Relaxed surfaces of CsN3Hf2 (P-3m1)

Miller indices refer to the conventional cell with roughly a = 3.4 Å, c = 9.3 Å. A slab's termination, or an adsorbate's site, needn't be the most stable one. Unless it was free, the lattice is the bulk crystal's, which may come from another functional.

A (0001) slab (4 Cs, 8 Hf and 12 N atoms), relaxed in r2SCAN with the first 14 atoms held:
24
Lattice="3.3048 0 0 0 5.7241 0 0 0 35.7453" pbc="T T F"
N 0 0 13.031
N 1.652 2.862 13.031
Hf 0 1.908 14.444
Hf 1.652 4.77 14.444
N 1.652 0.954 15.383
N 0 3.816 15.383
Cs 0 0 17.873
Cs 1.652 2.862 17.873
N 0 1.908 20.362
N 1.652 4.77 20.362
Hf 1.652 0.954 21.301
Hf 0 3.816 21.301
N 0 0 22.714
N 1.652 2.862 22.714
Cs 0 0.121 8.482
N 0 1.883 10.711
N 1.652 4.797 10.662
Hf 0 3.8 11.569
Hf 1.652 0.97 11.664
Hf 0 1.892 24.081
Hf 1.652 4.786 24.176
N 1.652 0.979 25.035
N 0 3.789 25.083
Cs 1.652 2.741 27.263

A (01-13) slab (10 Cs, 20 Hf and 30 N atoms), relaxed in r2SCAN with the first 18 atoms held:
60
Lattice="6.6097 0 0 -1.6524 12.9413 0 0 0 27.087" pbc="T T F"
Hf 0 7.629 11.626
Hf 3.305 7.629 11.626
Cs 0 3.798 12.473
Cs 3.305 3.798 12.473
Hf 1.652 12.908 13.32
Hf 4.957 12.908 13.32
N 1.652 1.302 13.411
N 4.957 1.302 13.411
N 0 11.218 13.543
N 3.305 11.218 13.543
N 0 8.192 13.676
N 3.305 8.192 13.676
Hf 1.652 9.528 13.767
Hf 4.957 9.528 13.767
Cs 1.652 5.697 14.614
Cs 4.957 5.697 14.614
Hf 1.652 1.866 15.461
Hf 4.957 1.866 15.461
Cs 1.667 3.032 7.605
Cs -1.54 12.346 7.773
N 0.023 4.657 9.24
N -0.021 10.497 9.166
N 3.343 10.503 9.16
N 3.279 4.652 9.251
Hf 1.659 9.213 9.314
N 0.018 7.63 9.368
N 3.296 7.629 9.368
Hf 4.96 9.123 9.354
Hf 4.956 5.813 9.499
Hf 1.65 5.891 9.552
Cs 4.749 1.749 9.9
Hf 3.307 11.132 11.183
Hf 0.008 11.18 11.165
N 1.67 12.395 11.302
N 4.945 12.405 11.273
N 1.659 9.38 11.374
N 4.956 9.351 11.393
N 4.957 6.308 11.522
N 1.653 6.319 11.559
N -0.001 3.175 15.528
N 3.305 3.187 15.565
N -0.006 0.115 15.713
N 3.306 0.144 15.694
N 1.664 10.031 15.814
N 4.94 10.041 15.785
Hf -0.008 11.256 15.922
Hf 3.303 11.304 15.904
Cs 3.513 7.745 17.187
Hf 0.003 3.604 17.535
Hf 3.306 3.682 17.588
Hf 3.302 0.371 17.733
N 1.635 1.864 17.719
N 4.966 1.866 17.719
Hf -0.006 0.282 17.773
N 1.629 4.837 17.847
N 4.983 4.842 17.836
N 0.021 11.938 17.921
N 3.266 11.933 17.927
Cs 1.54 10.09 19.314
Cs -0.015 6.463 19.482
